Relaxed structures: Fd-3m ZrMo2(111) on Pnnm In4Te3(010)

5 cells of ZrMo2(111) on 2 of In4Te3(010), with [1-21] along [001]; the film is strained by −4.2% and −4.3% in the plane and +3.5% along its normal. The learned potential PET-MAD placed the film on the substrate, for up to three pairs of terminations. DFT then relaxed up to 6 Å on each side of the interface, with the rest of the substrate held and the rest of the film rigid, and the same atoms of each slab alone.

The interface (48 In, 60 Mo, 36 Te and 30 Zr atoms), relaxed in r2SCAN+rVV10:
174
Lattice="-8.8999 0 0 -4.45 -12.8343 0 0 0 51.2" pbc="T T F"
Te -8.902 -4.59 6.806
Te -4.452 -4.59 6.806
In -8.903 -1.486 7.228
In -4.453 -1.486 7.228
In -6.678 -4.644 8.565
In -2.228 -4.644 8.565
Te -6.675 -1.88 9.586
Te -2.225 -1.88 9.586
In -6.668 -6.073 10.959
In -2.218 -6.073 10.959
Te -11.117 -11.062 11.357
Te -6.667 -11.062 11.357
In -8.902 -1.93 11.554
In -4.452 -1.93 11.554
Te -8.895 -4.679 12.325
Te -4.445 -4.679 12.325
In -11.129 -8.464 12.479
In -6.679 -8.464 12.479
In -8.889 -12.258 12.824
In -4.439 -12.258 12.824
Te -8.9 -8.214 14.351
Te -4.45 -8.214 14.351
In -6.675 -5.079 14.735
In -2.225 -5.079 14.735
Te -6.675 -1.911 14.663
Te -2.225 -1.911 14.663
In -8.9 -10.96 15.288
In -4.45 -10.96 15.288
In -8.9 -1.874 16.452
In -4.45 -1.874 16.452
In -11.125 -7.755 17.005
In -6.675 -7.755 17.005
Te -11.125 -10.923 17.076
Te -6.675 -10.923 17.076
Te -8.9 -4.62 17.388
Te -4.45 -4.62 17.388
In -8.9 -0.322 18.769
In -4.45 -0.322 18.769
In -6.675 -4.424 19.258
In -2.225 -4.424 19.258
Te -8.9 -8.17 19.425
Te -4.45 -8.17 19.425
Te -6.675 -1.753 20.204
Te -2.225 -1.753 20.204
In -8.9 -10.842 20.37
In -4.45 -10.842 20.37
In -11.125 -6.739 20.86
In -6.675 -6.739 20.86
Te -11.125 -11.037 22.24
Te -6.675 -11.037 22.24
Te -8.9 -4.506 22.552
Te -4.45 -4.506 22.552
In -8.9 -1.338 22.624
In -4.45 -1.338 22.624
In -11.125 -8.291 23.177
In -6.675 -8.291 23.177
In -6.675 -4.543 24.341
In -2.225 -4.543 24.341
In -8.9 -11.496 24.894
In -4.45 -11.496 24.894
Te -8.9 -8.328 24.965
Te -4.45 -8.328 24.965
Te -6.675 -1.797 25.277
Te -2.225 -1.797 25.277
In -6.613 -5.892 26.775
In -2.284 -5.842 26.885
In -8.88 -2.02 27.085
Te -6.781 -10.968 27.166
In -4.465 -1.9 27.211
Te -10.987 -10.887 27.724
In -3.322 -8.23 28.002
In -6.201 -8.32 28.114
In -4.519 -12.336 28.228
Te -8.85 -4.614 28.257
Te -4.498 -4.501 28.336
In -8.576 -12.604 29.12
Te -8.662 -8.176 29.756
In -11.085 -10.843 30.639
Te -6.733 -1.681 30.76
In -4.67 -12.726 30.925
Te -4.248 -7.793 31.12
In -8.197 -5.323 31.088
Te -2.613 -2.078 31.092
In -7.753 -10.604 31.186
Zr -4.686 -0.196 32.603
Zr -9.1 -7.934 32.69
Zr -4.69 -5.308 32.708
Zr -9.087 -2.725 32.743
Zr -4.663 -10.319 32.752
Mo -6.259 -7.851 33.099
Mo -10.559 -5.265 33.083
Mo -6.149 -2.896 33.109
Mo -1.776 -0.087 33.124
Mo -10.453 -10.476 33.205
Zr -7.631 -0.175 33.781
Zr -3.155 -7.836 33.889
Zr -7.639 -5.333 33.911
Zr -3.223 -2.775 33.86
Zr -7.598 -10.432 34.003
Mo -5.416 -1.479 35.446
Mo -9.86 -11.75 35.485
Mo -5.383 -11.735 35.475
Mo -12.067 -10.44 35.489
Mo -9.859 -9.161 35.521
Mo -5.369 -9.135 35.488
Mo -7.624 -7.87 35.495
Mo -9.852 -6.594 35.473
Mo -5.386 -6.594 35.474
Mo -3.166 -5.311 35.476
Mo -9.866 -4.025 35.465
Mo -5.416 -4.044 35.488
Mo -7.63 -2.727 35.474
Mo -0.954 -1.457 35.463
Mo -3.179 -0.21 35.468
Zr -7.61 -10.451 37.226
Zr -3.162 -7.87 37.213
Zr -7.626 -5.308 37.202
Zr -3.171 -2.756 37.196
Zr -7.616 -0.186 37.191
Mo -4.642 -10.45 37.788
Mo -9.089 -7.883 37.793
Mo -4.653 -5.307 37.788
Mo -9.099 -2.749 37.787
Mo -4.649 -0.176 37.776
Zr -10.579 -10.448 38.375
Zr -6.129 -7.881 38.375
Zr -10.579 -5.314 38.375
Zr -6.129 -2.748 38.375
Zr -1.679 -0.181 38.375
Mo -12.798 -11.728 40.058
Mo -8.357 -11.729 40.058
Mo -6.125 -10.452 40.058
Mo -8.348 -9.161 40.058
Mo -3.908 -9.163 40.058
Mo -10.575 -7.885 40.058
Mo -8.357 -6.596 40.058
Mo -3.898 -6.594 40.058
Mo -6.125 -5.318 40.058
Mo -8.348 -4.027 40.058
Mo -3.908 -4.029 40.058
Mo -1.675 -2.751 40.058
Mo -8.357 -1.462 40.058
Mo -3.898 -1.46 40.058
Mo -6.125 -0.184 40.058
Zr -10.577 -10.445 41.751
Zr -6.127 -7.878 41.751
Zr -10.577 -5.311 41.751
Zr -6.127 -2.744 41.751
Zr -1.677 -0.178 41.751
Mo -7.611 -10.444 42.3
Mo -3.161 -7.877 42.3
Mo -7.611 -5.31 42.3
Mo -3.161 -2.743 42.3
Mo -7.611 -0.176 42.3
Zr -4.645 -10.444 42.888
Zr -9.095 -7.877 42.888
Zr -4.645 -5.31 42.888
Zr -9.095 -2.743 42.888
Zr -4.645 -0.176 42.888
Mo -4.681 -12.756 44.493
Mo -7.078 -11.888 44.488
Mo -11.072 -11.813 44.49
Mo -9.131 -10.189 44.493
Mo -11.528 -9.321 44.488
Mo -6.622 -9.246 44.49
Mo -4.681 -7.622 44.493
Mo -7.078 -6.754 44.488
Mo -11.072 -6.679 44.49
Mo -9.131 -5.055 44.493
Mo -2.628 -4.187 44.488
Mo -6.622 -4.112 44.49
Mo -4.681 -2.488 44.493
Mo -7.078 -1.62 44.488
Mo -2.172 -1.546 44.49

The strained slab of Fd-3m ZrMo2(111) alone (60 Mo and 30 Zr atoms), relaxed in r2SCAN+rVV10:
90
Lattice="-8.8999 0 0 -4.45 -12.8343 0 0 0 25.6" pbc="T T F"
Zr -4.65 -10.462 6.898
Zr -9.1 -7.895 6.898
Zr -4.65 -5.329 6.898
Zr -9.1 -2.762 6.898
Zr -4.65 -0.195 6.898
Mo -10.579 -10.464 7.343
Mo -6.129 -7.898 7.343
Mo -10.579 -5.331 7.343
Mo -6.129 -2.764 7.343
Mo -1.679 -0.197 7.343
Zr -7.605 -10.459 7.99
Zr -3.155 -7.892 7.99
Zr -7.605 -5.325 7.99
Zr -3.155 -2.758 7.99
Zr -7.605 -0.191 7.99
Mo -9.827 -11.746 9.639
Mo -5.379 -11.739 9.638
Mo -12.056 -10.457 9.642
Mo -9.829 -9.172 9.638
Mo -5.377 -9.179 9.639
Mo -7.607 -7.89 9.642
Mo -9.827 -6.612 9.639
Mo -5.379 -6.605 9.638
Mo -3.157 -5.323 9.642
Mo -9.829 -4.038 9.638
Mo -5.377 -4.045 9.639
Mo -7.607 -2.756 9.642
Mo -5.379 -1.471 9.638
Mo -0.927 -1.479 9.639
Mo -3.157 -0.189 9.642
Zr -7.601 -10.458 11.338
Zr -3.151 -7.891 11.338
Zr -7.601 -5.324 11.338
Zr -3.151 -2.757 11.338
Zr -7.601 -0.19 11.338
Mo -4.635 -10.457 11.926
Mo -9.085 -7.89 11.926
Mo -4.635 -5.323 11.926
Mo -9.085 -2.756 11.926
Mo -4.635 -0.189 11.926
Zr -10.566 -10.457 12.514
Zr -6.116 -7.89 12.514
Zr -10.566 -5.323 12.514
Zr -6.116 -2.756 12.514
Zr -1.666 -0.189 12.514
Mo -12.785 -11.736 14.197
Mo -8.345 -11.738 14.197
Mo -6.112 -10.46 14.197
Mo -8.335 -9.169 14.197
Mo -3.895 -9.171 14.197
Mo -10.562 -7.893 14.197
Mo -8.345 -6.604 14.197
Mo -3.885 -6.602 14.197
Mo -6.112 -5.326 14.197
Mo -8.335 -4.035 14.197
Mo -3.895 -4.037 14.197
Mo -1.662 -2.759 14.197
Mo -8.345 -1.47 14.197
Mo -3.885 -1.469 14.197
Mo -6.112 -0.193 14.197
Zr -10.564 -10.453 15.89
Zr -6.114 -7.886 15.89
Zr -10.564 -5.32 15.89
Zr -6.114 -2.753 15.89
Zr -1.664 -0.186 15.89
Mo -7.598 -10.452 16.439
Mo -3.148 -7.885 16.439
Mo -7.598 -5.318 16.439
Mo -3.148 -2.752 16.439
Mo -7.598 -0.185 16.439
Zr -4.632 -10.452 17.026
Zr -9.082 -7.885 17.026
Zr -4.632 -5.319 17.026
Zr -9.082 -2.752 17.026
Zr -4.632 -0.185 17.026
Mo -4.668 -12.764 18.632
Mo -7.065 -11.896 18.627
Mo -11.059 -11.821 18.629
Mo -9.118 -10.197 18.632
Mo -11.515 -9.329 18.627
Mo -6.609 -9.255 18.629
Mo -4.668 -7.63 18.632
Mo -7.065 -6.762 18.627
Mo -11.059 -6.688 18.629
Mo -9.118 -5.063 18.632
Mo -2.615 -4.195 18.627
Mo -6.609 -4.121 18.629
Mo -4.668 -2.497 18.632
Mo -7.065 -1.628 18.627
Mo -2.159 -1.554 18.629

The interface (48 In, 60 Mo, 36 Te and 30 Zr atoms), relaxed in r2SCAN+rVV10:
174
Lattice="-8.8999 0 0 -4.45 -12.8343 0 0 0 51.84" pbc="T T F"
Te -8.902 -4.59 6.771
Te -4.452 -4.59 6.771
In -8.903 -1.486 7.192
In -4.453 -1.486 7.192
In -6.678 -4.644 8.53
In -2.228 -4.644 8.53
Te -6.675 -1.88 9.551
Te -2.225 -1.88 9.551
In -6.668 -6.073 10.924
In -2.218 -6.073 10.924
Te -11.117 -11.062 11.322
Te -6.667 -11.062 11.322
In -8.902 -1.93 11.519
In -4.452 -1.93 11.519
Te -8.895 -4.679 12.289
Te -4.445 -4.679 12.289
In -11.129 -8.464 12.444
In -6.679 -8.464 12.444
In -8.889 -12.258 12.789
In -4.439 -12.258 12.789
Te -8.9 -8.214 14.316
Te -4.45 -8.214 14.316
Te -6.675 -1.911 14.628
Te -2.225 -1.911 14.628
In -6.675 -5.079 14.7
In -2.225 -5.079 14.7
In -8.9 -10.96 15.252
In -4.45 -10.96 15.252
In -8.9 -1.874 16.416
In -4.45 -1.874 16.416
Te -11.125 -10.923 17.041
Te -6.675 -10.923 17.041
In -11.125 -7.755 16.969
In -6.675 -7.755 16.969
Te -8.9 -4.62 17.353
Te -4.45 -4.62 17.353
In -8.9 -0.322 18.733
In -4.45 -0.322 18.733
In -6.675 -4.424 19.223
In -2.225 -4.424 19.223
Te -8.9 -8.17 19.39
Te -4.45 -8.17 19.39
Te -6.675 -1.753 20.168
Te -2.225 -1.753 20.168
In -8.9 -10.842 20.335
In -4.45 -10.842 20.335
In -11.125 -6.739 20.824
In -6.675 -6.739 20.824
Te -11.125 -11.037 22.205
Te -6.675 -11.037 22.205
Te -8.9 -4.506 22.517
Te -4.45 -4.506 22.517
In -8.9 -1.338 22.588
In -4.45 -1.338 22.588
In -11.125 -8.291 23.141
In -6.675 -8.291 23.141
In -6.675 -4.543 24.305
In -2.225 -4.543 24.305
In -8.9 -11.496 24.858
In -4.45 -11.496 24.858
Te -8.9 -8.328 24.93
Te -4.45 -8.328 24.93
Te -6.675 -1.797 25.242
Te -2.225 -1.797 25.242
In -2.32 -5.801 26.82
In -6.659 -5.769 26.869
In -8.9 -1.962 27.046
In -4.457 -1.942 27.055
Te -6.628 -10.592 27.387
Te -11.025 -10.673 27.59
In -4.436 -12.271 28.25
Te -8.977 -4.515 28.198
In -8.771 -12.307 28.347
Te -4.457 -4.433 28.339
In -11.02 -7.934 28.709
In -6.587 -7.926 28.777
Te -8.846 -7.88 30.725
Te -4.26 -7.827 30.699
In -4.752 -12.633 30.925
In -8.079 -12.742 30.95
Te -7.447 -2.859 31.003
Te -2.121 -2.94 31.919
In -6.488 -10.409 32.131
In -6.392 -0.089 32.085
Mo -4.221 -9.095 33.23
Mo -4.236 -6.636 33.234
Mo -8.73 -6.534 33.196
Mo -8.796 -9.156 33.254
Mo -8.639 -4.142 33.302
Mo -8.655 -1.517 33.312
Mo -1.95 -0.226 33.288
Mo -10.888 -10.355 33.438
Mo -6.287 -2.783 33.448
Mo -4.175 -1.495 33.397
Mo -4.192 -11.701 33.542
Mo -1.999 -5.396 33.453
Mo -4.222 -4.077 33.49
Mo -8.671 -11.711 33.595
Mo -6.478 -7.897 33.628
Zr -10.9 -7.884 35.016
Zr -6.46 -5.327 35.031
Zr -1.962 -2.775 35.055
Zr -6.446 -10.434 35.157
Zr -6.439 -0.201 35.15
Mo -7.932 -7.875 35.646
Mo -7.917 -2.756 35.618
Mo -12.352 -10.445 35.695
Mo -3.462 -5.317 35.69
Mo -3.452 -0.197 35.693
Zr -9.403 -10.43 36.246
Zr -4.928 -7.877 36.197
Zr -9.389 -5.323 36.17
Zr -4.945 -2.761 36.225
Zr -0.506 -0.201 36.208
Mo -4.939 -10.455 37.946
Mo -9.379 -7.869 37.922
Mo -2.709 -6.61 37.943
Mo -4.945 -5.313 37.934
Mo -7.172 -4.035 37.931
Mo -9.396 -2.756 37.931
Mo -7.179 -1.476 37.942
Mo -2.711 -1.466 37.946
Mo -11.616 -11.737 37.974
Mo -7.167 -11.731 37.961
Mo -11.619 -9.153 37.953
Mo -7.163 -9.155 37.969
Mo -7.166 -6.593 37.957
Mo -2.706 -4.036 37.956
Mo -4.941 -0.189 37.962
Zr -9.389 -10.449 39.667
Zr -4.939 -7.882 39.667
Zr -9.389 -5.315 39.667
Zr -4.939 -2.748 39.667
Zr -0.489 -0.181 39.667
Mo -6.423 -10.449 40.233
Mo -10.873 -7.882 40.233
Mo -6.423 -5.315 40.233
Mo -1.973 -2.748 40.233
Mo -6.423 -0.181 40.233
Zr -12.355 -10.447 40.8
Zr -7.905 -7.88 40.8
Zr -3.455 -5.314 40.8
Zr -7.905 -2.747 40.8
Zr -3.455 -0.18 40.8
Mo -10.128 -11.733 42.488
Mo -5.676 -11.732 42.489
Mo -7.901 -10.448 42.492
Mo -10.126 -9.165 42.489
Mo -5.678 -9.166 42.488
Mo -3.451 -7.881 42.492
Mo -10.128 -6.599 42.488
Mo -5.676 -6.598 42.489
Mo -7.901 -5.314 42.492
Mo -10.126 -4.031 42.489
Mo -5.678 -4.033 42.488
Mo -3.451 -2.747 42.492
Mo -5.676 -1.464 42.489
Mo -1.228 -1.466 42.488
Mo -7.901 -0.18 42.492
Zr -12.345 -10.446 44.16
Zr -7.895 -7.879 44.16
Zr -3.446 -5.313 44.16
Zr -7.895 -2.746 44.16
Zr -3.446 -0.179 44.16
Mo -9.38 -10.453 44.71
Mo -4.931 -7.887 44.71
Mo -9.38 -5.32 44.71
Mo -4.931 -2.753 44.71
Mo -0.48 -0.186 44.71
Zr -6.413 -10.445 45.206
Zr -10.863 -7.878 45.206
Zr -6.413 -5.312 45.206
Zr -1.963 -2.745 45.206
Zr -6.413 -0.178 45.206

The strained slab of Fd-3m ZrMo2(111) alone (60 Mo and 30 Zr atoms), relaxed in r2SCAN+rVV10:
90
Lattice="-8.8999 0 0 -4.45 -12.8343 0 0 0 25.6" pbc="T T F"
Mo -12.978 -11.807 6.868
Mo -8.773 -11.74 6.897
Mo -10.838 -10.269 6.894
Mo -8.528 -9.24 6.868
Mo -4.323 -9.173 6.897
Mo -6.389 -7.703 6.894
Mo -4.078 -6.673 6.868
Mo -8.773 -6.606 6.897
Mo -1.939 -5.136 6.894
Mo -8.528 -4.106 6.868
Mo -4.323 -4.039 6.897
Mo -6.388 -2.569 6.894
Mo -8.773 -1.472 6.897
Mo -4.078 -1.539 6.867
Mo -1.938 -0.002 6.894
Zr -6.418 -10.418 8.477
Zr -10.868 -7.851 8.477
Zr -6.418 -5.285 8.477
Zr -1.968 -2.718 8.477
Zr -6.418 -0.151 8.477
Mo -12.345 -10.412 9.136
Mo -7.895 -7.845 9.136
Mo -3.445 -5.279 9.136
Mo -7.895 -2.712 9.136
Mo -3.445 -0.145 9.136
Zr -9.381 -10.416 9.628
Zr -4.931 -7.849 9.628
Zr -9.381 -5.283 9.628
Zr -4.931 -2.716 9.628
Zr -0.481 -0.149 9.628
Mo -11.604 -11.71 11.376
Mo -7.153 -11.702 11.378
Mo -4.936 -10.418 11.367
Mo -11.603 -9.135 11.378
Mo -7.154 -9.143 11.376
Mo -9.386 -7.851 11.367
Mo -7.153 -6.568 11.378
Mo -2.704 -6.576 11.376
Mo -4.936 -5.284 11.367
Mo -7.154 -4.009 11.376
Mo -2.703 -4.001 11.378
Mo -9.386 -2.717 11.367
Mo -7.153 -1.434 11.378
Mo -2.704 -1.442 11.376
Mo -4.936 -0.15 11.367
Zr -9.381 -10.421 13.094
Zr -4.931 -7.854 13.094
Zr -9.381 -5.287 13.094
Zr -4.931 -2.72 13.094
Zr -0.481 -0.153 13.094
Mo -6.414 -10.421 13.66
Mo -10.864 -7.854 13.66
Mo -6.414 -5.287 13.66
Mo -1.964 -2.72 13.66
Mo -6.414 -0.153 13.66
Zr -12.347 -10.419 14.226
Zr -7.897 -7.852 14.226
Zr -3.447 -5.285 14.226
Zr -7.897 -2.719 14.226
Zr -3.447 -0.152 14.226
Mo -10.119 -11.705 15.915
Mo -5.668 -11.703 15.916
Mo -7.893 -10.42 15.919
Mo -10.118 -9.136 15.916
Mo -5.669 -9.138 15.915
Mo -3.443 -7.853 15.919
Mo -10.119 -6.571 15.915
Mo -5.668 -6.57 15.916
Mo -7.893 -5.286 15.919
Mo -10.118 -4.003 15.916
Mo -5.669 -4.004 15.915
Mo -3.443 -2.719 15.919
Mo -5.668 -1.436 15.916
Mo -1.219 -1.437 15.915
Mo -7.893 -0.152 15.919
Zr -12.337 -10.418 17.587
Zr -7.887 -7.851 17.587
Zr -3.437 -5.284 17.587
Zr -7.887 -2.717 17.587
Zr -3.437 -0.151 17.587
Mo -9.372 -10.425 18.137
Mo -4.922 -7.858 18.137
Mo -9.372 -5.292 18.137
Mo -4.922 -2.725 18.137
Mo -0.472 -0.158 18.137
Zr -6.405 -10.417 18.633
Zr -10.855 -7.85 18.633
Zr -6.405 -5.283 18.633
Zr -1.955 -2.716 18.633
Zr -6.405 -0.15 18.633

The interface (48 In, 60 Mo, 36 Te and 30 Zr atoms), relaxed in r2SCAN+rVV10:
174
Lattice="-8.8999 0 0 -4.45 -12.8343 0 0 0 51.2" pbc="T T F"
Te -8.902 -4.59 6.638
Te -4.452 -4.59 6.638
In -8.903 -1.486 7.06
In -4.453 -1.486 7.06
In -6.678 -4.644 8.397
In -2.228 -4.644 8.397
Te -6.675 -1.88 9.418
Te -2.225 -1.88 9.418
In -6.668 -6.073 10.791
In -2.218 -6.073 10.791
Te -11.117 -11.062 11.189
Te -6.667 -11.062 11.189
In -8.902 -1.93 11.386
In -4.452 -1.93 11.386
Te -8.895 -4.679 12.156
Te -4.445 -4.679 12.156
In -11.129 -8.464 12.311
In -6.679 -8.464 12.311
In -8.889 -12.258 12.656
In -4.439 -12.258 12.656
Te -8.9 -8.214 14.183
Te -4.45 -8.214 14.183
Te -6.675 -1.911 14.495
Te -2.225 -1.911 14.495
In -6.675 -5.079 14.567
In -2.225 -5.079 14.567
In -8.9 -10.96 15.12
In -4.45 -10.96 15.12
In -8.9 -1.874 16.284
In -4.45 -1.874 16.284
In -11.125 -7.755 16.836
In -6.675 -7.755 16.836
Te -11.125 -10.923 16.908
Te -6.675 -10.923 16.908
Te -8.9 -4.62 17.22
Te -4.45 -4.62 17.22
In -8.9 -0.322 18.601
In -4.45 -0.322 18.601
In -6.675 -4.424 19.09
In -2.225 -4.424 19.09
Te -8.9 -8.17 19.257
Te -4.45 -8.17 19.257
Te -6.675 -1.753 20.035
Te -2.225 -1.753 20.035
In -8.9 -10.842 20.202
In -4.45 -10.842 20.202
In -11.125 -6.739 20.692
In -6.675 -6.739 20.692
Te -11.125 -11.037 22.072
Te -6.675 -11.037 22.072
Te -8.9 -4.506 22.384
Te -4.45 -4.506 22.384
In -8.9 -1.338 22.456
In -4.45 -1.338 22.456
In -11.125 -8.291 23.009
In -6.675 -8.291 23.009
In -6.675 -4.543 24.172
In -2.225 -4.543 24.172
In -8.9 -11.496 24.725
In -4.45 -11.496 24.725
Te -8.9 -8.328 24.797
Te -4.45 -8.328 24.797
Te -6.675 -1.797 25.109
Te -2.225 -1.797 25.109
In -6.626 -5.566 26.778
In -2.243 -5.596 26.797
Te -6.771 -11.088 26.916
In -8.889 -1.974 26.91
Te -11.095 -11.221 27.127
In -4.442 -1.77 27.15
In -11.099 -8.386 27.273
In -6.676 -8.295 27.344
Te -8.876 -4.449 28.298
In -4.636 -12.468 28.435
Te -4.465 -4.496 28.419
In -8.764 -12.201 28.888
Te -4.392 -8.833 29.231
Te -8.9 -8.153 29.226
In -5.799 -12.274 30.977
Te -2.714 -2.242 31.015
Te -11.455 -12.396 31.067
In -7.491 -9.843 31.082
In -5.826 -7.056 31.07
In -2.724 -7.103 31.062
Zr -4.293 -4.552 31.849
Zr -8.653 -2.15 31.893
Zr -8.71 -12.499 31.968
Zr -4.196 -9.783 31.992
Zr -8.742 -7.148 31.975
Mo -13.125 -12.37 33.526
Mo -6.511 -8.517 33.542
Mo -6.514 -5.835 33.521
Mo -1.982 -3.387 33.538
Mo -4.233 -2.141 33.549
Mo -10.907 -11.081 33.602
Mo -6.483 -11.076 33.563
Mo -8.709 -9.79 33.614
Mo -10.936 -8.48 33.565
Mo -4.257 -7.199 33.578
Mo -10.944 -5.921 33.56
Mo -8.681 -4.624 33.616
Mo -6.489 -3.367 33.585
Mo -6.493 -0.863 33.574
Mo -1.986 -0.84 33.557
Zr -4.249 -9.796 35.249
Zr -4.241 -4.642 35.234
Zr -8.703 -12.395 35.254
Zr -8.691 -7.214 35.266
Zr -8.702 -2.08 35.252
Mo -5.74 -12.351 35.846
Mo -5.725 -7.214 35.846
Mo -10.185 -9.789 35.89
Mo -10.179 -4.663 35.888
Mo -5.723 -2.094 35.891
Zr -11.668 -12.357 36.398
Zr -7.215 -9.789 36.398
Zr -2.773 -7.221 36.397
Zr -7.206 -4.654 36.41
Zr -2.753 -2.091 36.398
Mo -7.213 -12.358 38.139
Mo -9.44 -11.077 38.138
Mo -4.99 -11.076 38.136
Mo -11.663 -9.791 38.139
Mo -9.44 -8.509 38.136
Mo -4.99 -8.51 38.138
Mo -7.213 -7.224 38.139
Mo -9.44 -5.943 38.138
Mo -4.99 -5.942 38.136
Mo -2.764 -4.657 38.139
Mo -9.44 -3.376 38.136
Mo -4.99 -3.376 38.138
Mo -7.213 -2.09 38.139
Mo -4.99 -0.809 38.136
Mo -0.54 -0.809 38.138
Zr -11.664 -12.358 39.809
Zr -7.214 -9.791 39.809
Zr -2.764 -7.224 39.809
Zr -7.214 -4.657 39.809
Zr -2.764 -2.09 39.809
Mo -8.697 -12.359 40.397
Mo -4.247 -9.792 40.397
Mo -8.697 -7.225 40.397
Mo -4.247 -4.659 40.397
Mo -8.697 -2.092 40.397
Zr -5.731 -12.357 40.961
Zr -10.181 -9.79 40.961
Zr -5.731 -7.223 40.961
Zr -10.181 -4.657 40.961
Zr -5.731 -2.09 40.961
Mo -10.165 -12.357 42.633
Mo -12.408 -11.063 42.629
Mo -7.96 -11.086 42.627
Mo -5.715 -9.79 42.633
Mo -7.958 -8.496 42.629
Mo -3.51 -8.52 42.627
Mo -10.165 -7.223 42.633
Mo -7.96 -5.953 42.627
Mo -3.508 -5.929 42.629
Mo -5.715 -4.656 42.633
Mo -7.958 -3.362 42.629
Mo -3.51 -3.386 42.627
Mo -1.265 -2.089 42.633
Mo -7.96 -0.819 42.627
Mo -3.508 -0.795 42.629
Zr -5.724 -12.353 44.239
Zr -10.174 -9.787 44.239
Zr -5.724 -7.22 44.239
Zr -10.174 -4.653 44.239
Zr -5.724 -2.086 44.239
Mo -11.659 -12.352 44.673
Mo -7.209 -9.785 44.673
Mo -2.759 -7.218 44.673
Mo -7.209 -4.652 44.673
Mo -2.759 -2.085 44.673

The strained slab of Fd-3m ZrMo2(111) alone (60 Mo and 30 Zr atoms), relaxed in r2SCAN+rVV10:
90
Lattice="-8.8999 0 0 -4.45 -12.8343 0 0 0 25.6" pbc="T T F"
Zr -8.672 -12.337 6.484
Zr -4.231 -9.764 6.481
Zr -8.691 -7.214 6.485
Zr -4.236 -4.642 6.486
Zr -8.685 -2.071 6.487
Mo -13.121 -12.334 7.938
Mo -6.461 -11.037 7.949
Mo -8.671 -9.77 7.942
Mo -4.215 -7.203 7.943
Mo -8.665 -4.637 7.939
Mo -4.217 -2.07 7.939
Mo -6.459 -0.773 7.948
Mo -10.917 -11.07 7.962
Mo -10.912 -8.477 7.952
Mo -6.464 -8.497 7.966
Mo -10.913 -5.93 7.968
Mo -6.464 -5.91 7.952
Mo -6.463 -3.364 7.968
Mo -2.011 -3.341 7.953
Mo -2.015 -0.798 7.968
Zr -8.686 -12.338 9.654
Zr -4.235 -9.773 9.653
Zr -8.683 -7.203 9.656
Zr -4.233 -4.638 9.656
Zr -8.683 -2.07 9.656
Mo -5.717 -12.341 10.27
Mo -10.166 -9.771 10.271
Mo -5.715 -7.206 10.272
Mo -10.165 -4.638 10.272
Mo -5.716 -2.073 10.271
Zr -11.656 -12.337 10.796
Zr -7.205 -9.77 10.798
Zr -2.755 -7.203 10.799
Zr -7.205 -4.636 10.798
Zr -2.756 -2.07 10.798
Mo -7.209 -12.335 12.537
Mo -9.435 -11.054 12.536
Mo -4.985 -11.053 12.534
Mo -11.659 -9.768 12.537
Mo -9.435 -8.487 12.534
Mo -4.985 -8.487 12.536
Mo -7.209 -7.201 12.537
Mo -9.435 -5.92 12.536
Mo -4.985 -5.92 12.534
Mo -2.759 -4.634 12.537
Mo -9.435 -3.353 12.534
Mo -4.985 -3.354 12.536
Mo -7.209 -2.067 12.537
Mo -4.985 -0.786 12.534
Mo -0.535 -0.787 12.536
Zr -11.659 -12.335 14.207
Zr -7.209 -9.768 14.207
Zr -2.759 -7.201 14.207
Zr -7.209 -4.634 14.207
Zr -2.759 -2.067 14.207
Mo -8.692 -12.336 14.795
Mo -4.242 -9.77 14.795
Mo -8.692 -7.203 14.795
Mo -4.242 -4.636 14.795
Mo -8.692 -2.069 14.795
Zr -5.726 -12.334 15.359
Zr -10.176 -9.767 15.359
Zr -5.726 -7.201 15.359
Zr -10.176 -4.634 15.359
Zr -5.726 -2.067 15.359
Mo -10.16 -12.334 17.031
Mo -7.956 -11.064 17.025
Mo -12.403 -11.04 17.027
Mo -5.71 -9.767 17.031
Mo -7.954 -8.473 17.027
Mo -3.506 -8.497 17.025
Mo -10.16 -7.2 17.031
Mo -7.955 -5.93 17.025
Mo -3.504 -5.906 17.027
Mo -5.71 -4.633 17.031
Mo -3.506 -3.363 17.025
Mo -7.954 -3.339 17.027
Mo -1.26 -2.066 17.031
Mo -7.955 -0.796 17.025
Mo -3.504 -0.773 17.027
Zr -5.719 -12.331 18.637
Zr -10.169 -9.764 18.637
Zr -5.719 -7.197 18.637
Zr -10.169 -4.63 18.637
Zr -5.719 -2.063 18.637
Mo -11.654 -12.329 19.071
Mo -7.204 -9.762 19.071
Mo -2.754 -7.196 19.071
Mo -7.204 -4.629 19.071
Mo -2.754 -2.062 19.071
